Relaxed point defects in PAs2B3 (Cc)

Each is one defect in a periodic cell, named by the atoms that it adds and removes. Nearby atoms may have rearranged, and its site needn't be the most stable one. Unless it was free, the lattice is the bulk crystal's, which may come from another functional.

One P vacancy (As24B36P11, charge -3), relaxed in r2SCAN:
71
Lattice="0 -9.9705 0 -6.7169 -4.9853 -5.4292 3.8313 0 -10.8501" pbc="T T T"
B -2.812 -10.814 -14.207
B -2.915 -7.377 -14.223
B -2.923 -14.178 -14.008
P -0.956 -10.785 -13.572
As -3.809 -9.13 -13.575
As -0.962 -7.498 -13.566
As -1 -4.142 -13.553
As -3.837 -12.499 -13.541
P -3.834 -5.767 -13.548
B -0.984 -10.753 -11.582
B 1.79 -9.165 -11.566
B -3.902 -5.767 -11.587
B 1.888 -5.77 -11.581
B -3.901 -12.526 -11.501
B -3.763 -9.145 -11.514
B -0.999 -7.541 -11.496
B -0.871 -4.152 -11.494
B 1.883 -2.572 -11.496
As -1.945 -12.464 -10.865
As 0.951 -10.802 -10.859
P -1.906 -9.159 -10.863
As 0.965 -7.499 -10.856
As -1.936 -5.807 -10.863
As 3.824 -2.401 -10.852
As -4.8 -10.787 -10.845
As -4.801 -7.491 -10.845
P 0.982 -4.182 -10.843
B -4.832 -14.194 -8.892
B -1.949 -9.207 -8.873
B 0.946 -4.223 -8.862
B -1.954 -12.39 -8.808
B -4.737 -10.795 -8.793
B 1.036 -10.805 -8.787
B -4.845 -7.427 -8.805
B 0.926 -7.408 -8.793
B -1.855 -5.819 -8.801
P 0.003 -5.809 -8.151
As -2.876 -4.145 -8.15
As -5.753 -12.489 -8.129
P -2.884 -10.786 -8.147
As 0.013 -9.133 -8.139
As -2.886 -7.498 -8.14
As 0.009 -2.51 -8.146
B -2.898 -10.726 -6.159
B -5.751 -5.788 -6.242
B -0.036 -5.746 -6.16
B -5.683 -12.443 -6.144
B -5.723 -9.132 -6.07
B 0.059 -9.135 -6.073
B -2.923 -7.541 -6.077
B -2.82 -4.143 -6.08
B -0.031 -2.575 -6.084
P -3.855 -9.153 -5.451
As -3.84 -12.43 -5.429
As -6.701 -10.865 -5.428
As -0.94 -10.802 -5.427
P 1.913 -9.158 -5.443
As -0.969 -7.461 -5.412
As -3.875 -5.794 -5.439
P -0.971 -4.17 -5.438
B -3.856 -9.211 -3.469
B -3.879 -12.393 -3.365
B -0.89 -10.808 -3.368
B -3.79 -5.812 -3.37
B -1.006 -4.22 -3.448
B -0.997 -7.409 -3.347
As -1.922 -9.141 -2.687
P -1.934 -5.803 -2.721
As 0.949 -4.154 -2.691
As -1.925 -2.515 -2.713
P 0.962 -0.823 -2.731

One P vacancy (As24B36P11, charge -2, atomic moments summing to 1.6 μB), relaxed in r2SCAN:
71
Lattice="0 -9.9705 0 -6.7169 -4.9853 -5.4292 3.8313 0 -10.8501" pbc="T T T"
B -2.821 -10.817 -14.225
B -2.919 -7.39 -14.226
B -2.92 -14.191 -14.099
As -3.84 -12.497 -13.561
P -0.967 -10.786 -13.574
As -3.82 -9.133 -13.58
As -0.966 -7.495 -13.568
P -3.835 -5.787 -13.559
As -0.983 -4.148 -13.567
B -0.998 -10.747 -11.578
B -3.887 -5.767 -11.581
B 1.883 -5.756 -11.58
B -3.892 -12.526 -11.501
B -3.771 -9.14 -11.523
B 1.858 -9.133 -11.543
B -1.001 -7.538 -11.502
B -0.883 -4.15 -11.497
B 1.884 -2.554 -11.495
P -4.796 -14.143 -10.855
As -1.936 -12.449 -10.856
As -4.796 -10.796 -10.851
As 0.969 -10.786 -10.857
P -1.919 -9.156 -10.863
As -4.799 -7.48 -10.856
As 0.962 -7.474 -10.86
As -1.927 -5.816 -10.856
P 0.966 -4.168 -10.852
B -4.84 -14.194 -8.872
B -1.955 -9.206 -8.869
B 0.938 -4.221 -8.868
B -1.959 -12.392 -8.797
B -4.745 -10.802 -8.799
B 1.028 -10.802 -8.789
B -4.845 -7.415 -8.814
B 0.926 -7.407 -8.797
B -1.861 -5.818 -8.792
As -5.761 -12.483 -8.116
P -2.888 -10.786 -8.142
As -5.761 -9.134 -8.126
As 0.007 -9.132 -8.137
As -2.891 -7.497 -8.135
P -5.75 -5.812 -8.137
P -0.001 -5.804 -8.148
As -2.884 -4.148 -8.137
As -0.002 -2.508 -8.142
B -5.708 -5.854 -6.233
B -0.034 -5.751 -6.158
B -5.742 -12.452 -6.126
B -2.903 -10.74 -6.149
B -5.722 -9.129 -6.059
B 0.074 -9.139 -6.07
B -2.904 -7.549 -6.069
B -2.827 -4.15 -6.074
B -0.037 -2.568 -6.081
As -3.869 -12.444 -5.435
As -6.705 -10.837 -5.441
As -0.949 -10.803 -5.42
P -3.85 -9.155 -5.44
As -0.954 -7.466 -5.417
As -6.709 -7.412 -5.434
As -3.859 -5.82 -5.441
P -0.972 -4.17 -5.434
B -3.863 -9.207 -3.46
B -3.879 -12.394 -3.371
B -0.89 -10.803 -3.357
B -0.991 -7.408 -3.359
B -3.783 -5.815 -3.373
B -0.996 -4.219 -3.444
As -1.913 -9.132 -2.691
P -1.927 -5.801 -2.722
As -1.927 -2.507 -2.709

One As vacancy (As23B36P12, charge -3, atomic moments summing to 1.1 μB), relaxed in r2SCAN:
71
Lattice="0 -9.9705 0 -6.7169 -4.9853 -5.4292 3.8313 0 -10.8501" pbc="T T T"
B -3.09 -14.206 -14.381
B -2.818 -10.815 -14.208
B -2.916 -7.393 -14.21
As -3.812 -12.531 -13.587
P -0.961 -10.806 -13.578
As -3.823 -9.133 -13.562
As -0.967 -7.454 -13.562
B -0.991 -10.738 -11.588
B -3.864 -5.743 -11.602
B 1.878 -5.745 -11.586
B -3.866 -12.55 -11.518
B -3.766 -9.136 -11.503
B 1.989 -9.136 -11.519
B -0.994 -7.54 -11.506
B 1.873 -2.576 -11.505
B -0.877 -4.141 -11.38
P -4.797 -14.145 -10.861
As -1.904 -12.468 -10.874
As -4.789 -10.818 -10.865
P -1.906 -9.154 -10.862
As -1.901 -5.79 -10.882
P 0.937 -4.171 -10.858
As 0.964 -10.807 -10.848
P 3.81 -9.159 -10.826
As 0.961 -7.462 -10.845
As 3.829 -5.828 -10.847
As 3.824 -2.469 -10.845
B -4.835 -14.202 -8.871
B -1.942 -9.207 -8.877
B 0.936 -4.224 -8.871
B -1.978 -12.392 -8.799
B -4.74 -10.807 -8.795
B 1.026 -10.826 -8.774
B -4.838 -7.404 -8.801
B 0.935 -7.392 -8.777
B -1.87 -5.821 -8.805
P -0.014 -5.789 -8.153
P 2.879 -0.781 -8.174
As -5.753 -12.492 -8.129
P -2.884 -10.779 -8.146
As 0.017 -9.135 -8.143
As -2.886 -7.502 -8.14
As -2.881 -4.15 -8.141
As -0.032 -2.532 -8.148
B -2.928 -10.737 -6.164
B -5.791 -5.744 -6.154
B -0.037 -5.748 -6.167
B -5.795 -12.546 -6.071
B -5.707 -9.136 -6.087
B 0.055 -9.14 -6.073
B -2.935 -7.541 -6.085
B -2.826 -4.148 -6.075
B -0.043 -2.576 -6.091
As -3.857 -12.454 -5.383
As -0.969 -10.813 -5.421
P -3.854 -9.154 -5.429
As -0.973 -7.459 -5.419
As -3.848 -5.805 -5.389
P -0.97 -4.171 -5.437
As 1.92 -2.468 -5.436
B -3.833 -12.301 -3.392
B -0.904 -10.817 -3.354
B -3.909 -9.2 -3.445
B -0.99 -7.404 -3.355
B -3.711 -5.912 -3.389
B -1.015 -4.221 -3.442
As -1.942 -9.136 -2.737
P -1.945 -5.804 -2.723
As 0.941 -4.148 -2.718
As -1.973 -2.524 -2.715
P 0.957 -0.813 -2.713

One As vacancy (As23B36P12, charge -2, atomic moments summing to 1.5 μB), relaxed in r2SCAN:
71
Lattice="0 -9.9705 0 -6.7169 -4.9853 -5.4292 3.8313 0 -10.8501" pbc="T T T"
B -3.062 -14.2 -14.366
B -2.816 -10.812 -14.213
B -2.918 -7.398 -14.214
As -3.815 -12.509 -13.577
P -0.961 -10.807 -13.579
As -3.829 -9.136 -13.564
As -0.966 -7.454 -13.564
B -1 -10.741 -11.594
B -3.867 -5.747 -11.598
B 1.877 -5.746 -11.587
B -3.868 -12.545 -11.516
B -3.769 -9.138 -11.503
B 1.975 -9.136 -11.518
B -1.003 -7.541 -11.51
B 1.873 -2.572 -11.505
B -0.885 -4.144 -11.393
As -1.908 -12.466 -10.874
As -4.792 -10.816 -10.862
As 0.954 -10.811 -10.856
P -1.914 -9.154 -10.865
As 0.952 -7.457 -10.854
As -1.903 -5.794 -10.88
P 0.936 -4.171 -10.865
P 3.82 -9.158 -10.845
As 3.829 -5.829 -10.85
As 3.824 -2.47 -10.846
B -4.821 -14.198 -8.87
B -1.95 -9.207 -8.88
B 0.937 -4.224 -8.871
B -1.972 -12.387 -8.802
B -4.739 -10.807 -8.794
B 1.011 -10.821 -8.784
B -4.836 -7.406 -8.798
B 0.93 -7.402 -8.788
B -1.865 -5.825 -8.804
P -0.007 -5.8 -8.155
P 2.875 -0.798 -8.162
As -5.752 -12.491 -8.134
P -2.884 -10.779 -8.145
As 0.006 -9.135 -8.139
As -2.884 -7.503 -8.141
P -5.757 -5.798 -8.143
As -2.874 -4.149 -8.137
As -0.021 -2.523 -8.147
B -2.927 -10.74 -6.162
B -0.037 -5.752 -6.164
B -5.788 -5.746 -6.153
B -5.792 -12.544 -6.074
B -5.703 -9.138 -6.082
B 0.054 -9.14 -6.072
B -2.932 -7.543 -6.086
B -2.828 -4.15 -6.07
B -0.041 -2.569 -6.085
As -3.854 -12.455 -5.384
As -0.97 -10.814 -5.419
P -3.852 -9.155 -5.429
P 1.918 -9.158 -5.432
As -0.973 -7.457 -5.419
As -3.843 -5.81 -5.387
P -0.97 -4.171 -5.432
As 1.918 -2.469 -5.43
B -3.834 -12.305 -3.392
B -0.9 -10.816 -3.351
B -3.904 -9.199 -3.437
B -0.988 -7.4 -3.355
B -3.721 -5.902 -3.385
B -1.01 -4.223 -3.443
As -1.934 -9.132 -2.726
P -1.948 -5.801 -2.725
As 0.948 -4.148 -2.716
As -1.967 -2.525 -2.716

One B vacancy (As24B35P12, charge -3), loosely relaxed in r2SCAN:
71
Lattice="0 -9.9705 0 -6.7169 -4.9853 -5.4292 3.8313 0 -10.8501" pbc="T T T"
As -2.889 -7.469 -16.26
As -2.905 -10.814 -16.175
B -2.943 -14.181 -14.285
B -2.952 -7.404 -14.193
As -3.806 -12.412 -13.589
P -0.968 -10.789 -13.578
As -3.801 -9.188 -13.605
As -0.981 -7.506 -13.571
P -3.831 -5.79 -13.574
As -0.971 -4.14 -13.574
B -0.978 -10.738 -11.605
B -3.871 -5.75 -11.588
B 1.902 -5.749 -11.606
B -3.894 -12.561 -11.524
B -3.79 -9.122 -11.532
B 1.976 -9.135 -11.499
B -0.997 -7.558 -11.507
B -0.898 -4.147 -11.507
B 1.881 -2.567 -11.502
P -4.798 -14.143 -10.855
As -1.936 -12.44 -10.863
As -4.786 -10.81 -10.864
P -1.934 -9.164 -10.872
As -4.796 -7.462 -10.852
As -1.914 -5.824 -10.853
P 0.959 -4.175 -10.858
As 0.953 -10.808 -10.841
P 3.828 -9.147 -10.847
As 0.958 -7.45 -10.847
B -4.841 -14.202 -8.872
B -1.963 -9.215 -8.879
B 0.935 -4.2 -8.859
B -1.964 -12.382 -8.797
B -4.739 -10.804 -8.795
B 1.027 -10.801 -8.776
B -4.846 -7.4 -8.797
B 0.936 -7.421 -8.776
B -1.853 -5.82 -8.786
P -2.893 -10.785 -8.152
P 0.01 -5.799 -8.152
As -5.755 -12.481 -8.132
As -5.75 -9.134 -8.129
As -0.001 -9.126 -8.146
As -2.89 -7.5 -8.14
As -2.879 -4.146 -8.139
As -0.009 -2.513 -8.148
B -2.923 -10.74 -6.159
B -5.809 -5.755 -6.159
B -0.026 -5.751 -6.164
B -5.815 -12.515 -6.087
B -5.715 -9.166 -6.078
B 0.062 -9.141 -6.079
B -2.92 -7.559 -6.077
B -2.82 -4.147 -6.074
B -0.036 -2.566 -6.084
As -3.86 -12.443 -5.414
As -0.962 -10.811 -5.429
P -3.855 -9.163 -5.426
As -0.961 -7.458 -5.424
As -3.847 -5.824 -5.429
P -0.959 -4.173 -5.432
B -0.9 -10.807 -3.362
B -3.859 -9.229 -3.429
B -0.979 -7.399 -3.365
B -3.779 -5.823 -3.368
B -0.975 -4.231 -3.445
B -3.855 -12.374 -3.349
As -1.913 -9.121 -2.717
P -1.923 -5.801 -2.723
As -1.915 -2.527 -2.717
P 0.951 -0.818 -2.71

One B vacancy (As24B35P12, charge -2, atomic moments summing to 0.6 μB), relaxed in r2SCAN:
71
Lattice="0 -9.9705 0 -6.7169 -4.9853 -5.4292 3.8313 0 -10.8501" pbc="T T T"
As -2.884 -7.473 -16.277
B -2.935 -14.179 -14.288
B -2.919 -7.421 -14.215
P -0.957 -10.733 -13.551
As -3.805 -9.166 -13.566
As -0.962 -7.491 -13.57
P -3.836 -5.799 -13.567
As -0.972 -4.126 -13.571
B -0.971 -10.731 -11.587
B -3.868 -5.754 -11.586
B 1.898 -5.754 -11.62
B -3.893 -12.563 -11.516
B -3.778 -9.14 -11.508
B 1.976 -9.134 -11.499
B -0.997 -7.554 -11.506
B -0.9 -4.145 -11.504
B 1.879 -2.568 -11.503
As -1.932 -12.438 -10.864
As -4.793 -10.819 -10.855
P -1.922 -9.161 -10.855
As -4.798 -7.461 -10.854
As 0.957 -7.452 -10.851
As -1.913 -5.823 -10.852
P 0.962 -4.182 -10.87
As 0.964 -10.809 -10.837
As 3.803 -5.824 -10.775
B -4.842 -14.202 -8.872
B -1.964 -9.218 -8.869
B 0.946 -4.239 -8.875
B -1.956 -12.395 -8.801
B -4.739 -10.812 -8.792
B 1.029 -10.812 -8.776
B -4.84 -7.403 -8.8
B 0.915 -7.437 -8.782
B -1.859 -5.821 -8.787
As -5.758 -12.485 -8.136
P -2.888 -10.793 -8.148
As -5.751 -9.133 -8.136
As -0.009 -9.143 -8.141
As -2.888 -7.502 -8.137
As 2.867 -7.444 -8.146
P 0.002 -5.814 -8.15
As -2.881 -4.148 -8.138
As 0.007 -2.525 -8.143
B -2.921 -10.74 -6.158
B -5.807 -5.752 -6.16
B -0.032 -5.754 -6.162
B -5.816 -12.514 -6.089
B -5.709 -9.165 -6.087
B 0.06 -9.146 -6.079
B -2.922 -7.554 -6.078
B -2.825 -4.143 -6.074
B -0.034 -2.569 -6.083
As -3.864 -12.435 -5.416
As -0.963 -10.812 -5.427
P -3.851 -9.159 -5.429
P 1.916 -9.165 -5.426
As -0.962 -7.462 -5.426
As -3.848 -5.819 -5.432
P -0.963 -4.172 -5.435
B -3.89 -12.352 -3.355
B -0.902 -10.805 -3.363
B -3.842 -9.202 -3.433
B -0.98 -7.394 -3.371
B -3.782 -5.806 -3.375
B -0.985 -4.221 -3.448
As -1.901 -9.115 -2.716
P -1.927 -5.797 -2.735
As -1.929 -2.513 -2.716
P 0.952 -0.82 -2.713
P -0.001 -9.145 -0.001

One interstitial P atom (As24B36P13, charge +1), loosely relaxed in r2SCAN:
73
Lattice="0 -9.9705 0 -6.7169 -4.9853 -5.4292 3.8313 0 -10.8501" pbc="T T T"
B -2.822 -10.827 -14.24
B -2.93 -7.4 -14.205
B -3.084 -14.271 -14.045
P -0.98 -10.786 -13.584
As -0.978 -7.496 -13.571
As -1 -4.158 -13.618
B -1.095 -10.76 -11.603
B 1.866 -5.749 -11.591
B -3.903 -12.541 -11.491
B -3.789 -9.13 -11.54
B 1.641 -9.093 -11.506
B -1.076 -7.521 -11.518
B -3.92 -5.8 -11.496
B -0.92 -4.155 -11.527
B 1.851 -2.541 -11.509
As -1.965 -12.463 -10.866
As -4.786 -10.784 -10.893
P -1.955 -9.149 -10.88
P 0.94 -4.163 -10.865
As 0.798 -10.868 -10.842
As 0.821 -7.378 -10.83
As -1.963 -5.809 -10.85
As 3.821 -2.405 -10.842
P 3.061 -9.503 -10.422
B -4.817 -14.178 -8.898
B -4.706 -10.743 -8.853
B -1.95 -9.199 -8.898
B 0.91 -4.219 -8.873
B -1.969 -12.392 -8.803
B 0.972 -10.83 -8.756
B -4.825 -7.432 -8.796
B 0.882 -7.393 -8.78
B -1.868 -5.818 -8.791
As -5.707 -12.408 -8.282
P -2.863 -10.762 -8.172
P -5.723 -5.813 -8.205
As 2.872 -4.153 -8.167
As -5.758 -9.126 -8.128
As -0.012 -9.13 -8.134
As -2.869 -7.508 -8.148
As 2.822 -7.47 -8.103
P -0.024 -5.787 -8.134
As -2.878 -4.144 -8.145
As -0.038 -2.526 -8.12
P 2.794 -0.899 -7.989
B -5.59 -12.27 -6.297
B -5.54 -5.824 -6.268
B -2.832 -10.67 -6.183
B -0.025 -5.751 -6.151
B -5.694 -9.105 -6.068
B 0.096 -9.14 -6.069
B -2.82 -7.615 -6.095
B -2.777 -4.152 -6.084
B -0.04 -2.564 -6.06
P -5.718 -13.979 -5.675
As -3.697 -12.348 -5.446
As -0.918 -10.781 -5.412
P 1.918 -9.167 -5.433
P -3.82 -9.146 -5.434
As -0.915 -7.483 -5.424
As -3.68 -5.915 -5.447
P -0.944 -4.169 -5.421
As 1.898 -2.511 -5.395
B -3.888 -12.377 -3.392
B -3.867 -9.201 -3.448
B -0.985 -7.392 -3.357
B -3.777 -5.838 -3.387
B -0.995 -4.213 -3.434
B -0.895 -10.798 -3.333
As -1.918 -9.119 -2.689
P -1.928 -5.792 -2.719
As -1.934 -2.508 -2.71
As 0.005 -5.797 -0.02

One interstitial P atom (As24B36P13, charge -1), loosely relaxed in r2SCAN:
73
Lattice="0 -9.9705 0 -6.7169 -4.9853 -5.4292 3.8313 0 -10.8501" pbc="T T T"
B -2.807 -10.809 -14.244
B -2.901 -7.365 -14.224
B -3.113 -14.161 -13.986
P -0.96 -10.785 -13.59
As -3.807 -9.119 -13.617
As -0.949 -7.489 -13.579
As -1.016 -4.14 -13.638
B -1.074 -10.768 -11.611
B -3.756 -9.134 -11.561
B 1.897 -5.744 -11.593
B -3.895 -12.507 -11.459
B 1.714 -9.11 -11.467
B -1.032 -7.52 -11.52
B -3.891 -5.795 -11.504
B -0.892 -4.145 -11.539
B 1.885 -2.533 -11.513
P -4.77 -14.14 -10.863
As -1.949 -12.459 -10.865
As -4.769 -10.767 -10.859
As 0.822 -10.846 -10.859
P -1.923 -9.153 -10.894
As -4.78 -7.507 -10.852
As -1.929 -5.81 -10.861
P 0.969 -4.155 -10.875
As 0.88 -7.394 -10.845
P 3.102 -9.628 -10.326
B -4.802 -14.18 -8.913
B -1.927 -9.199 -8.906
B 0.938 -4.21 -8.883
B -1.95 -12.386 -8.806
B 0.993 -10.818 -8.763
B -4.699 -10.746 -8.831
B -4.795 -7.46 -8.839
B 0.907 -7.375 -8.781
B -1.847 -5.81 -8.8
P -5.679 -5.844 -8.263
As -5.701 -12.425 -8.245
P -2.844 -10.759 -8.165
As -2.846 -7.511 -8.157
As -2.858 -4.14 -8.153
As -5.737 -9.131 -8.116
As 0.012 -9.122 -8.139
P -0.002 -5.781 -8.14
As -0.012 -2.517 -8.128
As 2.826 -7.418 -8.048
P 2.822 -0.854 -8.003
B -5.492 -5.866 -6.376
B -5.573 -12.369 -6.264
B -2.793 -10.672 -6.179
B -0.002 -5.743 -6.152
B -5.675 -9.128 -6.062
B 0.128 -9.132 -6.072
B -2.793 -7.617 -6.102
B -2.749 -4.143 -6.095
B -0.007 -2.562 -6.069
P -5.652 -14.106 -5.602
As -3.692 -12.35 -5.472
As -6.676 -10.829 -5.459
As -3.662 -5.907 -5.47
As -0.887 -10.775 -5.425
P -3.789 -9.156 -5.44
As -0.892 -7.484 -5.422
As -6.677 -7.366 -5.448
P -0.921 -4.163 -5.429
B -3.869 -12.376 -3.405
B -0.859 -10.806 -3.354
B -3.831 -9.201 -3.445
B -0.968 -7.397 -3.361
B -3.767 -5.823 -3.4
B -0.973 -4.214 -3.439
As -1.877 -9.128 -2.667
P -1.914 -5.791 -2.727
As -1.916 -2.506 -2.719

One interstitial P atom (As24B36P13, charge +2, atomic moments summing to 0.6 μB), loosely relaxed in r2SCAN:
73
Lattice="0 -9.9705 0 -6.7169 -4.9853 -5.4292 3.8313 0 -10.8501" pbc="T T T"
B -2.953 -14.214 -14.218
B -2.829 -10.807 -14.181
B -2.917 -7.419 -14.204
As -3.841 -9.132 -13.55
As -3.85 -12.489 -13.541
P -0.98 -10.774 -13.54
As -0.973 -7.507 -13.546
As -0.981 -4.164 -13.548
B -1.015 -10.746 -11.562
B -3.871 -5.777 -11.571
B 1.858 -5.761 -11.567
B -3.872 -12.536 -11.493
B 1.896 -9.164 -11.472
B -3.772 -9.129 -11.5
B -1.007 -7.562 -11.497
B -0.91 -4.162 -11.491
B 1.871 -2.584 -11.474
As -1.926 -12.452 -10.852
As -4.781 -10.796 -10.874
As -1.918 -5.842 -10.863
As 0.922 -10.841 -10.827
P -1.928 -9.161 -10.845
As -4.8 -7.468 -10.84
As 0.929 -7.467 -10.83
As 3.798 -5.77 -10.806
P 0.938 -4.18 -10.842
As 3.822 -2.502 -10.826
P 3.682 -9.229 -10.742
B -4.814 -14.239 -8.914
B -1.95 -9.214 -8.863
B 0.928 -4.231 -8.858
B -1.927 -12.384 -8.8
B 1.015 -10.818 -8.768
B -4.71 -10.73 -8.818
B -4.833 -7.416 -8.792
B 0.93 -7.422 -8.776
B -1.807 -5.888 -8.813
As -2.743 -4.187 -8.211
P -2.872 -10.793 -8.141
As -5.756 -9.115 -8.125
As 0.003 -9.142 -8.132
As -2.882 -7.513 -8.134
P 0.021 -5.821 -8.138
As 0.008 -2.52 -8.123
P 2.864 -0.845 -8.112
P -4.752 -13.59 -6.82
B -2.869 -10.672 -6.16
B -0.019 -5.764 -6.152
B -5.683 -9.139 -6.071
B 0.069 -9.134 -6.075
B -2.913 -7.565 -6.079
B -5.807 -5.749 -6.136
B -2.763 -4.191 -6.065
B -0.029 -2.569 -6.067
B -6.013 -12.562 -5.905
P 1.926 -9.167 -5.469
As -0.924 -10.802 -5.409
P -3.836 -9.143 -5.415
As -0.97 -7.464 -5.44
As -3.831 -5.87 -5.384
P -0.91 -4.183 -5.406
As -3.651 -12.324 -5.29
B -0.911 -10.808 -3.353
B -3.873 -9.209 -3.43
B -1.085 -7.405 -3.376
B -0.991 -4.223 -3.424
B -3.887 -12.391 -3.277
B -3.787 -5.825 -3.333
As 0.891 -7.365 -2.926
As -1.93 -9.148 -2.685
P -1.942 -5.789 -2.699
As -1.909 -2.517 -2.675
P 0.938 -0.855 -2.721

One interstitial As atom (As25B36P12, charge +1), loosely relaxed in r2SCAN:
73
Lattice="0 -9.9705 0 -6.7169 -4.9853 -5.4292 3.8313 0 -10.8501" pbc="T T T"
B -2.798 -10.802 -14.239
B -2.885 -7.388 -14.211
B -3.01 -14.185 -14.039
P -0.955 -10.782 -13.598
As -3.81 -9.121 -13.6
As -0.94 -7.489 -13.574
As -0.94 -4.147 -13.605
As -3.856 -12.426 -13.521
P -3.849 -5.854 -13.42
B -1.099 -10.762 -11.627
B 1.895 -5.742 -11.599
B -3.887 -12.526 -11.486
B -3.76 -9.132 -11.54
B 1.644 -9.07 -11.5
B -1.047 -7.509 -11.521
B -3.881 -5.787 -11.495
B -0.889 -4.148 -11.524
B 1.885 -2.554 -11.525
P -4.773 -14.144 -10.864
As -1.949 -12.46 -10.872
As 0.786 -10.895 -10.884
As -4.764 -10.785 -10.875
P -1.926 -9.145 -10.889
As -1.931 -5.807 -10.853
P 0.975 -4.162 -10.873
As -4.779 -7.496 -10.846
As 0.851 -7.365 -10.842
P 2.867 -9.746 -10.266
B -4.78 -14.184 -8.901
B -1.911 -9.199 -8.904
B 0.947 -4.21 -8.878
B -1.931 -12.385 -8.809
B 1.022 -10.81 -8.768
B -4.679 -10.75 -8.827
B -4.778 -7.453 -8.824
B 0.923 -7.383 -8.788
B -1.827 -5.81 -8.795
As -5.684 -12.425 -8.252
P -2.828 -10.763 -8.168
As -2.826 -7.507 -8.158
P -5.664 -5.841 -8.244
As -5.726 -9.128 -8.126
As 0.028 -9.122 -8.144
P 0.017 -5.783 -8.137
As -2.837 -4.14 -8.149
As 0.003 -2.517 -8.13
B -5.467 -5.928 -6.317
B -5.561 -12.268 -6.231
B -2.804 -10.681 -6.177
B 0.006 -5.745 -6.154
B -5.67 -9.111 -6.068
B 0.121 -9.138 -6.074
B -2.791 -7.606 -6.099
B -2.739 -4.142 -6.09
B 0 -2.559 -6.069
As -5.973 -14.079 -5.779
As -3.671 -12.363 -5.446
As -6.693 -10.772 -5.44
As -0.882 -10.783 -5.415
P -3.794 -9.147 -5.438
As -0.883 -7.479 -5.425
As -6.686 -7.392 -5.433
As -3.631 -5.894 -5.45
P -0.905 -4.162 -5.43
B -3.833 -9.199 -3.452
B -3.847 -12.374 -3.394
B -0.955 -7.396 -3.357
B -3.739 -5.832 -3.391
B -0.957 -4.213 -3.445
B -0.846 -10.803 -3.339
As -1.886 -9.124 -2.688
P -1.889 -5.79 -2.726
As -1.892 -2.508 -2.723

One interstitial As atom (As25B36P12, charge -1), loosely relaxed in r2SCAN:
73
Lattice="0 -9.9705 0 -6.7169 -4.9853 -5.4292 3.8313 0 -10.8501" pbc="T T T"
B -2.83 -10.806 -14.244
B -2.923 -7.365 -14.22
B -3.143 -14.16 -13.976
P -0.985 -10.782 -13.589
As -0.973 -7.487 -13.574
As -1.035 -4.139 -13.629
B -1.112 -10.77 -11.613
B -3.78 -9.132 -11.564
B 1.868 -5.739 -11.593
B -3.923 -12.504 -11.456
B 1.666 -9.106 -11.464
B -1.062 -7.516 -11.517
B -3.917 -5.797 -11.494
B -0.92 -4.144 -11.53
B 1.853 -2.535 -11.512
P -4.793 -14.14 -10.857
As -1.98 -12.459 -10.863
As 0.779 -10.854 -10.861
As -4.792 -10.76 -10.861
P -1.949 -9.151 -10.893
As -1.957 -5.808 -10.856
P 0.939 -4.154 -10.871
As 0.848 -7.387 -10.842
P 3.001 -9.661 -10.289
B -4.828 -14.18 -8.904
B -1.949 -9.197 -8.906
B 0.915 -4.208 -8.879
B -1.979 -12.384 -8.804
B 0.969 -10.82 -8.759
B -4.721 -10.738 -8.838
B -4.82 -7.462 -8.845
B 0.881 -7.373 -8.779
B -1.872 -5.81 -8.796
P -5.705 -5.851 -8.263
P -2.868 -10.754 -8.165
As -2.871 -7.513 -8.157
As -2.884 -4.14 -8.151
As 2.888 -4.132 -8.186
As -5.762 -9.127 -8.115
As -0.009 -9.122 -8.137
P -0.027 -5.778 -8.137
As -0.042 -2.517 -8.127
As 2.799 -7.416 -8.046
P 2.798 -0.857 -7.992
B -5.508 -5.939 -6.387
B -5.587 -12.289 -6.282
B -2.81 -10.659 -6.179
B -5.704 -9.114 -6.059
B 0.109 -9.131 -6.068
B -2.807 -7.622 -6.102
B -0.025 -5.741 -6.15
B -2.775 -4.14 -6.095
B -0.032 -2.56 -6.067
As -5.677 -14.101 -5.582
As -3.707 -12.327 -5.472
As -3.675 -5.919 -5.47
As -0.908 -10.771 -5.423
P -3.813 -9.15 -5.437
As -0.91 -7.484 -5.421
As -6.711 -7.372 -5.444
P -0.946 -4.16 -5.428
As 1.913 -2.525 -5.423
B -3.892 -12.371 -3.402
B -0.885 -10.805 -3.351
B -3.854 -9.198 -3.443
B -0.991 -7.395 -3.359
B -3.788 -5.824 -3.397
B -0.998 -4.212 -3.439
As 0.994 -7.427 -2.821
As -1.9 -9.126 -2.661
P -1.937 -5.79 -2.725
As -1.941 -2.506 -2.717
As 0.009 -5.817 -0.029
